Relaxed structures from a DFT study of an O vacancy holding one H in amorphous InGaZnO4 of low density (5.53 g/cm³)

They can include metastable forms and reference structures, such as a clean host or a free molecule. Learned potentials proposed many of the starting structures, and made any amorphous part.

A periodic cell (Ga24HIn24O95Zn24, charge +1), relaxed in r2SCAN:
168
Lattice="13.1141 0 0 0 13.1141 0 0 0 13.1141" pbc="T T T"
Ga 7.225 3.37 0.048
O 5.46 2.969 0.348
O 11.722 9.602 0.314
O 11.434 6.125 0.429
O 11.945 0.425 0.514
In 9.387 6.122 0.51
O 7.847 1.645 0.612
Zn 0.573 10.07 0.619
O 2.15 2.284 0.724
O 3.554 5.343 0.66
Zn 1.956 4.182 0.873
O 6.036 12.142 0.908
O 3.823 8.331 1.03
O 6.586 9.245 0.995
Ga 4.811 9.966 1.034
O 8.136 4.563 1.127
In 7.76 11.022 1.104
O 2.243 12.304 1.278
O 6.139 6.516 1.681
Ga 4.314 6.704 1.658
Ga 2.583 0.908 1.841
O 9.761 0.46 1.971
O 4.424 1.033 2.105
Zn 4.674 3.049 2.123
O 9.338 7.538 2.109
In 10.78 9.112 2.13
Zn 12.325 5.839 2.23
O 9.477 10.663 2.16
Ga 11.579 0.674 2.309
Ga 8.331 1.512 2.421
O 0.846 4.66 2.446
O 1.199 9.828 2.414
O 12.394 7.743 2.523
O 4.255 10.759 2.629
Ga 2.444 11.142 2.718
O 11.739 2.446 2.858
In 7.322 7.79 2.918
Ga 7.565 4.511 2.973
In 5.434 12.56 3.016
O 1.586 1.279 3.298
Zn 0.477 2.795 3.313
O 8.83 3.077 3.282
O 3.396 6.536 3.272
O 7.002 11.178 3.27
O 6.009 3.715 3.363
O 7.074 0.803 3.53
O 3.307 3.654 3.518
Ga 2.255 5.132 3.593
O 11.135 5.168 3.639
Ga 0.16 8.925 3.627
O 12.334 12.787 3.596
Ga 10.549 3.441 3.83
O 8.01 5.985 3.913
Zn 9.852 6.603 3.851
O 5.54 8.273 3.903
O 11.682 9.874 3.98
Zn 8.805 10.946 3.986
O 2.071 11.656 4.416
O 8.116 9.083 4.48
Ga 4.473 7.066 4.678
Ga 11.55 11.558 4.706
In 6.093 10.052 4.773
In 0.921 0.205 4.977
In 4.74 3.628 5.085
O 9.845 11.954 5.217
Ga 6.744 1.161 5.278
O 1.653 5.515 5.28
O 0.491 8.261 5.288
O 4.988 11.818 5.279
O 4.922 1.57 5.39
O 0.287 2.208 5.394
O 10.375 7.262 5.605
O 10.443 3.398 5.695
O 5.128 5.641 5.651
O 3.429 8.052 5.803
Ga 1.803 7.229 6.034
Zn 3.112 11.601 5.969
O 7.153 2.759 6.143
Zn 8.818 8.408 6.129
O 12.748 11.932 6.07
Zn 1.329 3.74 6.169
In 10.994 5.363 6.428
Zn 11.978 8.197 6.381
O 7.323 12.99 6.491
Zn 3.568 1.306 6.778
O 3.108 3.268 6.759
O 6.032 9.723 6.842
O 2.115 0.104 6.9
In 12.001 2.191 6.939
O 12.705 4.198 7.058
In 8.873 2.986 7.227
In 9.2 12.4 7.211
Zn 4.347 8.871 7.302
O 8.906 10.052 7.319
In 5.682 11.934 7.403
O 10.148 1.382 7.546
In 5.951 6.006 7.5
O 7.696 7.333 7.464
O 3.578 10.636 7.592
Zn 6.082 2.161 7.747
Ga 12.579 11.201 7.724
O 9.423 4.909 7.791
O 11.911 6.709 7.773
O 1.599 7.102 7.814
O 11.946 9.465 7.785
O 4.954 0.684 8.177
O 5.394 4.026 8.2
Zn 0.354 5.632 8.154
O 10.953 11.877 8.358
In 7.306 9.462 8.526
O 12.648 1.16 8.643
O 4.686 7.367 8.57
Ga 8.675 6.284 8.716
Zn 10.32 9.972 8.705
In 3.389 3.762 8.857
O 7.544 2.681 8.968
O 0.793 11.341 8.994
Ga 2.628 10.801 9.13
In 1.434 0.429 9.161
O 1.557 4.622 9.24
Zn 2.774 7.453 9.225
O 6.436 11.233 9.206
O 8.704 13.112 9.337
O 7.026 5.72 9.452
Zn 11.702 7.564 9.47
In 10.827 0.494 9.613
O 2.927 1.934 9.712
O 9.723 7.297 9.789
Ga 6.419 4.034 9.978
O 2.429 9.239 10.095
O 3.045 12.282 10.061
Zn 4.617 0.387 10.157
Zn 5.784 7.148 10.241
O 9.172 10.072 10.244
O 7.044 8.537 10.333
Ga 8.004 1.565 10.42
Zn 7.748 11.852 10.527
O 4.633 4.329 10.662
O 12.745 6.342 10.787
O 11.946 9.063 10.75
Zn 0.599 9.897 10.808
Ga 1.164 5.398 10.854
O 2.638 6.589 11.011
O 6.539 0.55 11.079
Ga 8.719 8.264 11.061
O 0.78 0.896 11.213
O 9.736 1.592 11.18
O 11.375 12.35 11.318
O 7.441 3.343 11.364
In 2.388 2.094 11.777
In 10.553 10.48 11.823
Ga 3.872 5.411 11.942
O 4.964 7.027 11.947
O 1.95 4.206 12.004
O 3.866 0.589 12.099
In 3.135 8.475 12.129
O 8.107 6.874 12.237
O 0.881 11.316 12.22
Ga 12.942 12.852 12.224
Zn 2.886 11.971 12.329
In 12.355 7.652 12.432
H 9.58 8.794 12.398
O 3.971 10.378 12.541
O 8.799 11.742 12.461
O 1.09 8.566 12.562
In 9.834 0.457 12.914
In 5.688 0.848 13.093
Zn 6.494 7.492 13.099

A periodic cell (Ga24HIn24O95Zn24, charge +1), relaxed in HSE06:
168
Lattice="13.1141 0 0 0 13.1141 0 0 0 13.1141" pbc="T T T"
Ga 7.281 3.36 0.055
O 11.706 9.606 0.314
O 5.536 2.913 0.396
O 11.409 6.155 0.397
O 11.915 0.431 0.5
In 9.373 6.141 0.527
O 7.955 1.666 0.601
O 3.584 5.32 0.637
Zn 0.556 10.065 0.629
O 2.183 2.273 0.717
Zn 1.974 4.169 0.86
O 6.549 9.288 0.946
O 6.121 12.248 0.929
O 3.789 8.291 1.023
Ga 4.768 9.906 1.045
O 8.143 4.577 1.142
In 7.753 11.017 1.087
O 2.235 12.315 1.283
Ga 4.325 6.677 1.645
O 6.149 6.558 1.677
Ga 2.571 0.91 1.861
O 9.763 0.415 1.996
O 9.329 7.535 2.128
In 10.769 9.101 2.117
O 4.391 1.016 2.175
Zn 4.715 2.988 2.165
Zn 12.327 5.841 2.181
O 9.44 10.616 2.152
Ga 11.572 0.661 2.306
Ga 8.352 1.487 2.426
O 0.86 4.662 2.43
O 1.2 9.834 2.425
O 12.388 7.746 2.504
O 4.25 10.774 2.6
Ga 2.439 11.153 2.718
O 11.718 2.423 2.876
Ga 7.582 4.485 2.993
In 7.331 7.753 2.966
In 5.455 12.555 2.986
O 1.546 1.286 3.291
Zn 0.449 2.804 3.297
O 8.831 3.053 3.29
O 3.423 6.505 3.262
O 6.987 11.166 3.28
O 6.005 3.743 3.392
O 7.068 0.816 3.527
O 3.303 3.647 3.538
O 11.105 5.15 3.522
Ga 2.259 5.125 3.586
Ga 0.146 8.92 3.614
O 12.334 12.776 3.587
Ga 10.544 3.449 3.832
O 8.019 5.962 3.926
Zn 9.869 6.578 3.866
O 5.544 8.273 3.911
O 11.675 9.874 3.953
Zn 8.8 10.921 3.978
O 2.088 11.692 4.406
O 8.102 9.066 4.495
Ga 4.474 7.063 4.672
Ga 11.553 11.551 4.693
In 6.088 10.05 4.776
In 0.911 0.21 4.97
In 4.719 3.649 5.093
O 9.85 11.928 5.214
Ga 6.766 1.18 5.275
O 1.65 5.513 5.265
O 0.48 8.246 5.269
O 4.993 11.812 5.301
O 0.276 2.204 5.411
O 4.961 1.622 5.457
O 10.382 7.224 5.629
O 10.449 3.457 5.699
O 5.12 5.648 5.666
O 3.42 8.044 5.78
Ga 1.798 7.228 6.015
Zn 3.108 11.618 5.976
Zn 8.812 8.38 6.137
O 12.754 11.919 6.051
O 7.211 2.753 6.151
Zn 1.327 3.741 6.163
Zn 11.99 8.188 6.398
In 10.983 5.364 6.512
O 7.34 12.992 6.475
Zn 3.563 1.319 6.8
O 3.101 3.278 6.779
O 6.02 9.713 6.834
O 2.11 0.118 6.889
In 12.016 2.204 6.959
O 12.708 4.199 7.083
In 8.893 2.995 7.249
In 9.214 12.424 7.185
Zn 4.327 8.873 7.283
O 8.896 10.029 7.32
In 5.699 11.95 7.382
O 10.167 1.401 7.522
In 5.926 6.005 7.515
O 7.677 7.294 7.461
O 3.549 10.622 7.592
Zn 6.09 2.177 7.727
Ga 12.573 11.203 7.707
O 11.928 6.714 7.796
O 1.609 7.109 7.793
O 11.934 9.48 7.775
O 9.432 4.895 7.862
O 4.968 0.684 8.176
O 5.385 4.032 8.212
Zn 0.378 5.639 8.157
O 10.947 11.894 8.324
In 7.292 9.467 8.5
O 4.671 7.371 8.566
O 12.643 1.166 8.657
Ga 8.646 6.281 8.739
Zn 10.309 9.993 8.695
In 3.39 3.749 8.869
O 7.541 2.691 8.973
O 0.78 11.352 8.979
Ga 2.606 10.797 9.123
In 1.419 0.424 9.172
O 1.595 4.655 9.248
Zn 2.756 7.453 9.231
O 6.447 11.241 9.17
O 8.721 0.016 9.306
O 7.004 5.721 9.467
Zn 11.685 7.535 9.502
In 10.832 0.483 9.61
O 2.904 1.932 9.711
O 9.705 7.307 9.783
Ga 6.418 4.033 9.988
Zn 4.599 0.373 10.135
O 2.409 9.243 10.1
O 3.022 12.278 10.051
Zn 5.78 7.178 10.232
O 7.059 8.547 10.299
O 9.178 10.098 10.254
Ga 8.021 1.571 10.407
Zn 7.776 11.852 10.486
O 4.634 4.317 10.675
O 12.753 6.334 10.803
O 11.936 9.058 10.76
Zn 0.583 9.908 10.822
Ga 1.165 5.387 10.868
O 2.632 6.588 11.029
O 6.569 0.547 11.064
Ga 8.723 8.287 11.052
O 0.784 0.888 11.223
O 9.747 1.573 11.168
O 11.395 12.332 11.284
O 7.444 3.343 11.368
In 2.383 2.08 11.777
In 10.551 10.494 11.83
Ga 3.891 5.433 11.929
O 4.962 7.049 11.937
O 1.923 4.18 12.002
O 3.882 0.589 12.08
In 3.106 8.474 12.129
O 8.122 6.911 12.249
O 0.866 11.323 12.235
Ga 12.925 12.854 12.22
In 12.345 7.664 12.423
H 9.581 8.813 12.403
Zn 2.88 11.974 12.352
O 8.828 11.753 12.478
O 1.074 8.565 12.567
O 3.941 10.362 12.563
In 9.811 0.479 12.929
In 5.716 0.857 13.034
Zn 6.497 7.524 13.092

A periodic cell (Ga24HIn24O95Zn24, net moment 1 μB), relaxed in r2SCAN:
168
Lattice="13.1141 0 0 0 13.1141 0 0 0 13.1141" pbc="T T T"
Ga 7.172 3.391 0.029
Zn 6.439 7.466 0.008
O 11.739 9.446 0.193
O 5.399 3.018 0.303
In 9.416 6.096 0.4
O 11.951 0.464 0.498
O 13.103 5.549 0.52
Zn 0.555 10.149 0.543
O 7.774 1.668 0.619
O 3.442 5.363 0.682
O 2.094 2.409 0.767
Zn 1.603 4.371 0.795
O 6.033 12.144 0.889
O 3.79 8.348 1.033
O 6.565 9.241 0.996
Ga 4.789 9.974 1.039
In 7.746 11.014 1.043
O 8.092 4.599 1.073
O 2.203 12.358 1.259
O 6.079 6.517 1.705
Ga 4.246 6.702 1.654
Ga 2.576 0.974 1.808
O 9.752 0.488 1.924
O 9.358 7.52 2.046
In 10.752 9.12 2.035
O 4.436 1.044 2.057
Zn 4.659 3.098 2.097
O 9.487 10.693 2.085
Ga 11.573 0.671 2.292
O 12.391 7.697 2.298
O 1.18 9.837 2.324
Ga 8.316 1.531 2.404
Zn 12.514 5.688 2.354
O 4.217 10.799 2.605
Ga 2.401 11.178 2.688
O 0.949 4.509 2.776
O 11.772 2.395 2.938
Ga 7.614 4.525 2.917
In 7.326 7.792 2.887
In 5.438 12.56 2.993
O 8.879 3.092 3.232
O 7.003 11.156 3.235
O 6.115 3.641 3.304
O 3.416 6.529 3.316
O 1.679 1.247 3.353
Zn 0.52 2.733 3.433
O 7.111 0.766 3.541
Ga 0.154 8.86 3.489
O 12.382 12.717 3.489
O 3.485 3.609 3.622
O 11.15 5.167 3.601
Ga 2.405 5.042 3.728
Ga 10.576 3.441 3.832
Zn 9.877 6.603 3.802
O 8.032 5.996 3.874
O 5.574 8.301 3.911
O 11.702 9.834 3.88
Zn 8.817 10.953 3.924
O 8.171 9.078 4.45
O 2.031 11.559 4.426
Ga 11.579 11.528 4.63
Ga 4.529 7.073 4.684
In 6.157 10.059 4.795
In 0.955 0.179 4.978
In 4.965 3.604 5.097
O 0.491 8.095 5.106
O 9.875 11.93 5.157
Ga 6.773 1.094 5.295
O 5.022 11.818 5.263
O 4.965 1.538 5.414
O 1.844 5.488 5.422
O 0.333 2.188 5.453
O 5.238 5.649 5.632
O 10.409 7.242 5.566
O 10.437 3.43 5.699
O 3.493 8.067 5.818
Zn 3.152 11.595 5.934
Ga 1.858 7.255 6.003
O 12.684 12.065 6.022
O 7.155 2.74 6.122
Zn 8.883 8.43 6.121
Zn 1.365 3.733 6.239
Zn 12.046 8.158 6.334
In 10.974 5.386 6.474
O 7.366 12.936 6.497
Zn 3.574 1.319 6.781
O 3.123 3.24 6.842
O 2.155 0.078 6.865
In 12.003 2.212 6.938
O 6.088 9.734 6.86
O 12.705 4.243 7.049
In 8.871 2.982 7.23
In 9.255 12.338 7.186
Zn 4.395 8.891 7.334
O 8.998 10.046 7.318
In 5.686 11.933 7.424
O 10.152 1.379 7.518
In 5.972 6.036 7.512
O 7.742 7.348 7.464
O 11.969 9.59 7.498
O 3.629 10.665 7.594
Ga 12.605 11.281 7.657
Zn 6.066 2.175 7.753
O 9.413 4.902 7.827
O 11.849 6.764 7.845
O 1.523 7.271 7.774
Zn 0.352 5.733 8.096
O 4.963 0.684 8.185
O 5.404 4.042 8.192
O 10.983 11.899 8.374
In 7.399 9.507 8.545
O 4.652 7.35 8.566
O 12.647 1.215 8.661
Ga 8.678 6.298 8.742
Zn 10.486 9.933 8.732
In 3.373 3.8 8.894
O 0.828 11.441 8.9
O 7.546 2.689 8.954
Ga 2.621 10.841 9.103
In 1.438 0.47 9.178
O 1.546 4.757 9.212
Zn 2.726 7.468 9.205
O 6.449 11.244 9.217
O 8.703 0.02 9.334
O 7.021 5.741 9.454
In 10.812 0.52 9.602
Zn 11.659 7.511 9.639
O 2.929 1.96 9.743
O 9.687 7.28 9.872
Ga 6.407 4.055 9.965
O 2.423 9.277 10.058
O 3.05 12.3 10.076
Zn 4.608 0.421 10.169
O 9.115 10.069 10.164
Zn 5.74 7.14 10.252
O 6.981 8.545 10.308
Ga 7.988 1.575 10.415
O 11.859 9.338 10.386
Zn 7.763 11.863 10.523
O 4.634 4.395 10.639
Zn 0.563 9.821 10.786
Ga 1.118 5.449 10.87
O 12.718 6.454 10.926
O 2.6 6.639 11.007
O 6.509 0.585 11.079
Ga 8.64 8.3 11.075
O 0.773 0.948 11.219
O 9.721 1.624 11.178
O 7.422 3.357 11.348
O 11.327 12.386 11.343
In 10.56 10.44 11.73
In 2.388 2.126 11.832
O 2.043 4.227 11.893
Ga 3.787 5.385 11.963
O 4.92 7.018 11.96
O 3.839 0.61 12.128
In 3.17 8.498 12.095
O 8.04 6.908 12.234
O 0.854 11.357 12.158
Ga 12.927 12.89 12.2
Zn 2.87 11.982 12.297
H 9.415 8.947 12.412
O 8.786 11.744 12.412
O 1.118 8.676 12.465
O 3.976 10.401 12.535
In 9.853 0.437 12.876
In 12.676 7.397 12.887
In 5.666 0.871 13.108

A periodic cell (Ga24HIn24O95Zn24, net moment 1 μB), relaxed in HSE06:
168
Lattice="13.1141 0 0 0 13.1141 0 0 0 13.1141" pbc="T T T"
Ga 7.229 3.374 0.026
O 11.731 9.435 0.185
O 5.472 2.966 0.341
In 9.389 6.123 0.42
O 11.913 0.476 0.483
O 0.044 5.559 0.492
O 7.874 1.675 0.599
Zn 0.542 10.156 0.552
O 3.483 5.34 0.669
O 2.1 2.391 0.76
Zn 1.636 4.357 0.793
O 6.112 12.235 0.906
O 3.764 8.315 1.029
O 6.532 9.282 0.953
Ga 4.753 9.923 1.05
In 7.743 11.009 1.024
O 8.107 4.601 1.08
O 2.194 12.361 1.265
Ga 4.261 6.681 1.647
O 6.095 6.56 1.698
Ga 2.564 0.971 1.823
O 9.749 0.44 1.944
In 10.747 9.107 2.015
O 4.411 1.026 2.092
Zn 4.695 3.043 2.128
O 9.349 7.524 2.065
O 9.455 10.644 2.072
Ga 11.562 0.658 2.287
Zn 12.532 5.671 2.313
O 12.396 7.694 2.272
O 1.182 9.837 2.33
Ga 8.333 1.501 2.405
O 4.216 10.813 2.579
Ga 2.398 11.182 2.689
O 0.963 4.499 2.774
Ga 7.643 4.499 2.925
In 7.334 7.76 2.932
O 11.752 2.37 2.958
In 5.458 12.555 2.961
O 8.879 3.062 3.237
O 6.993 11.149 3.244
O 6.12 3.668 3.319
O 3.444 6.496 3.31
O 1.653 1.25 3.353
Zn 0.492 2.731 3.432
O 7.095 0.782 3.537
O 11.109 5.146 3.465
Ga 0.146 8.851 3.476
O 12.38 12.704 3.471
O 3.498 3.599 3.645
Ga 2.414 5.026 3.727
Ga 10.571 3.446 3.834
Zn 9.892 6.58 3.82
O 11.698 9.829 3.845
O 8.043 5.974 3.88
O 5.58 8.301 3.923
Zn 8.817 10.924 3.911
O 2.044 11.58 4.416
O 8.158 9.061 4.465
Ga 11.583 11.519 4.61
Ga 4.529 7.071 4.682
In 6.152 10.063 4.796
In 0.952 0.18 4.974
In 4.981 3.629 5.093
O 0.485 8.088 5.093
O 9.88 11.9 5.149
Ga 6.795 1.109 5.295
O 5.031 11.821 5.279
O 1.836 5.485 5.407
O 5.004 1.597 5.493
O 0.318 2.186 5.466
O 5.235 5.656 5.646
O 10.418 7.204 5.592
O 10.442 3.488 5.7
O 3.485 8.058 5.803
Zn 3.154 11.617 5.936
Ga 1.853 7.249 5.987
O 12.691 12.05 5.995
O 7.21 2.741 6.121
Zn 8.873 8.403 6.13
Zn 1.356 3.735 6.242
Zn 12.06 8.147 6.353
O 7.38 12.937 6.485
In 10.963 5.388 6.559
O 2.156 0.088 6.838
Zn 3.561 1.342 6.81
O 3.092 3.249 6.889
O 6.083 9.73 6.852
In 12.013 2.224 6.957
O 12.701 4.242 7.08
In 8.885 2.989 7.247
In 9.262 12.337 7.161
Zn 4.382 8.9 7.317
O 8.991 10.032 7.322
In 5.695 11.949 7.408
O 10.168 1.402 7.5
In 5.946 6.035 7.529
O 7.725 7.311 7.46
O 11.962 9.602 7.484
O 3.617 10.665 7.595
Ga 12.6 11.286 7.635
Zn 6.062 2.192 7.726
O 1.533 7.262 7.756
O 9.419 4.888 7.892
O 11.864 6.768 7.874
Zn 0.366 5.732 8.112
O 4.971 0.684 8.187
O 5.387 4.049 8.201
O 10.978 11.915 8.34
In 7.389 9.519 8.527
O 4.638 7.359 8.561
O 12.639 1.219 8.674
Zn 10.484 9.95 8.729
Ga 8.649 6.295 8.761
In 3.359 3.794 8.92
O 0.823 11.461 8.872
O 7.533 2.695 8.95
Ga 2.605 10.845 9.094
In 1.416 0.469 9.202
O 1.558 4.78 9.245
Zn 2.708 7.472 9.211
O 6.458 11.255 9.187
O 8.713 0.035 9.307
O 6.998 5.741 9.465
In 10.808 0.513 9.595
O 2.903 1.955 9.748
Zn 11.644 7.499 9.676
O 9.67 7.291 9.865
Ga 6.401 4.052 9.966
O 2.403 9.285 10.055
O 3.025 12.297 10.076
Zn 4.595 0.409 10.153
Zn 5.733 7.165 10.244
O 9.111 10.091 10.17
O 6.993 8.551 10.276
Ga 7.994 1.58 10.398
O 11.846 9.349 10.381
Zn 7.789 11.864 10.49
O 4.632 4.387 10.646
Zn 0.548 9.83 10.802
Ga 1.11 5.444 10.907
O 12.714 6.454 10.956
O 2.586 6.646 11.026
O 6.525 0.589 11.066
Ga 8.642 8.32 11.064
O 0.769 0.949 11.232
O 9.721 1.61 11.164
O 7.425 3.359 11.342
O 11.329 12.381 11.317
In 10.559 10.451 11.725
In 2.383 2.113 11.835
O 2.061 4.214 11.887
O 4.909 7.04 11.948
Ga 3.789 5.398 11.951
O 3.85 0.612 12.117
In 3.152 8.499 12.094
O 8.047 6.947 12.243
O 0.83 11.371 12.171
Ga 12.9 12.9 12.196
Zn 2.861 11.984 12.31
H 9.421 8.965 12.411
O 8.805 11.751 12.421
O 1.113 8.688 12.469
O 3.951 10.389 12.555
In 9.819 0.459 12.885
In 12.698 7.402 12.905
In 5.687 0.879 13.063
Zn 6.434 7.503 13.112

A periodic cell (Ga24HIn24O95Zn24, charge -1), relaxed in r2SCAN:
168
Lattice="13.1141 0 0 0 13.1141 0 0 0 13.1141" pbc="T T T"
Zn 6.47 7.413 0.037
O 5.511 3.083 0.195
In 9.625 6.296 0.259
O 11.638 9.758 0.284
O 11.954 0.458 0.487
O 7.859 1.741 0.577
O 0.157 5.508 0.581
Zn 0.45 10.014 0.565
O 3.571 5.199 0.736
O 2.111 2.395 0.79
Zn 1.665 4.328 0.842
O 8.267 4.715 0.925
O 6.093 12.254 0.86
O 6.508 9.235 1.002
In 7.708 11.008 1.026
O 3.723 8.221 1.081
Ga 4.707 9.835 1.091
O 2.213 12.396 1.293
O 6.126 6.49 1.75
Ga 4.287 6.602 1.691
O 9.761 0.519 1.931
Ga 2.619 0.996 1.858
Zn 4.681 3.229 1.946
O 4.478 1.126 2.025
O 9.337 7.601 2.04
In 10.732 9.194 2.055
O 9.4 10.725 2.135
Ga 11.581 0.69 2.277
O 1.183 9.81 2.331
Ga 8.334 1.596 2.386
Zn 12.642 5.729 2.398
O 12.314 7.711 2.41
O 4.198 10.805 2.59
Ga 7.733 4.636 2.739
Ga 2.369 11.179 2.69
O 11.809 2.416 2.912
O 1.016 4.486 2.869
In 7.359 7.819 2.921
In 5.44 12.599 2.897
O 8.95 3.169 3.139
O 6.263 3.66 3.073
O 3.437 6.492 3.346
O 6.934 11.184 3.253
O 1.759 1.277 3.425
O 7.141 0.79 3.516
Zn 0.532 2.722 3.477
Ga 0.134 8.877 3.526
O 12.384 12.76 3.504
O 3.647 3.64 3.601
O 11.246 5.197 3.661
Zn 9.971 6.654 3.726
Ga 10.624 3.476 3.808
Ga 2.476 4.985 3.821
O 8.115 6.012 3.845
O 5.556 8.315 3.886
O 11.698 9.887 3.908
Zn 8.754 11.011 3.953
O 2 11.533 4.437
O 8.116 9.135 4.489
Ga 11.553 11.578 4.638
Ga 4.553 7.068 4.69
In 6.085 10.082 4.8
In 5.268 3.613 4.913
In 0.956 0.178 4.995
O 0.509 8.119 5.145
O 9.849 11.978 5.167
Ga 6.789 1.038 5.278
O 4.963 11.827 5.32
O 5.005 1.585 5.403
O 0.312 2.183 5.471
O 1.87 5.472 5.484
O 10.408 7.279 5.54
O 5.328 5.64 5.586
O 10.44 3.426 5.673
O 3.515 8.017 5.854
O 7.185 2.744 6.034
Ga 1.857 7.244 6.041
Zn 3.098 11.556 5.976
O 12.656 12.096 6.039
Zn 8.879 8.442 6.11
Zn 1.325 3.737 6.313
Zn 12.04 8.173 6.343
In 10.972 5.403 6.416
O 7.351 12.915 6.503
Zn 3.564 1.337 6.708
O 2.164 0.067 6.859
O 3.014 3.174 6.94
O 6.04 9.737 6.869
In 11.989 2.212 6.95
O 12.667 4.249 7.083
In 8.875 3.004 7.188
In 9.245 12.343 7.208
O 8.993 10.056 7.322
O 7.71 7.37 7.44
Zn 4.37 8.875 7.381
In 5.638 11.938 7.434
O 10.142 1.395 7.524
In 5.938 6.044 7.513
O 11.965 9.592 7.526
O 3.55 10.61 7.64
Zn 6.036 2.187 7.681
Ga 12.591 11.286 7.662
O 9.394 4.935 7.773
O 11.825 6.766 7.822
O 1.498 7.279 7.809
O 4.941 0.699 8.162
O 5.402 4.038 8.152
Zn 0.314 5.734 8.158
O 10.976 11.902 8.384
In 7.376 9.52 8.524
O 4.621 7.327 8.601
O 12.656 1.227 8.674
Ga 8.657 6.322 8.704
Zn 10.472 9.933 8.757
O 7.538 2.674 8.88
In 3.379 3.751 8.915
O 0.812 11.463 8.898
In 1.446 0.452 9.178
O 1.585 4.759 9.203
Zn 2.7 7.434 9.246
Ga 2.561 10.79 9.168
O 6.433 11.262 9.211
O 8.71 0.021 9.32
O 7.011 5.751 9.429
In 10.832 0.52 9.612
Zn 11.624 7.482 9.627
O 2.938 1.912 9.784
O 9.647 7.32 9.838
Ga 6.427 4.047 9.912
O 2.328 9.229 10.132
O 3.055 12.253 10.105
Zn 4.585 0.419 10.153
O 9.073 10.101 10.161
Zn 5.719 7.13 10.296
O 6.933 8.558 10.276
Ga 8.007 1.587 10.362
O 11.783 9.29 10.42
Zn 7.752 11.879 10.514
O 4.669 4.367 10.61
O 12.708 6.284 10.797
Ga 1.161 5.379 10.885
Zn 0.477 9.715 10.88
O 6.513 0.622 11.03
O 2.615 6.593 11.056
Ga 8.591 8.34 11.057
O 0.783 0.874 11.242
O 9.733 1.627 11.153
O 7.495 3.374 11.266
O 11.332 12.383 11.33
In 10.503 10.475 11.761
In 2.381 2.06 11.861
O 2.126 4.172 11.886
Ga 3.848 5.31 11.988
O 4.93 6.946 12.014
O 3.864 0.576 12.146
O 8.044 6.945 12.21
In 2.991 8.405 12.191
O 0.869 11.272 12.199
Ga 12.932 12.807 12.222
Zn 2.872 11.949 12.332
H 9.305 9.032 12.423
O 8.75 11.793 12.407
O 0.884 8.476 12.502
O 3.856 10.292 12.616
In 12.376 7.115 12.782
In 9.844 0.468 12.88
In 5.721 0.949 13.048
Ga 7.305 3.467 13.071
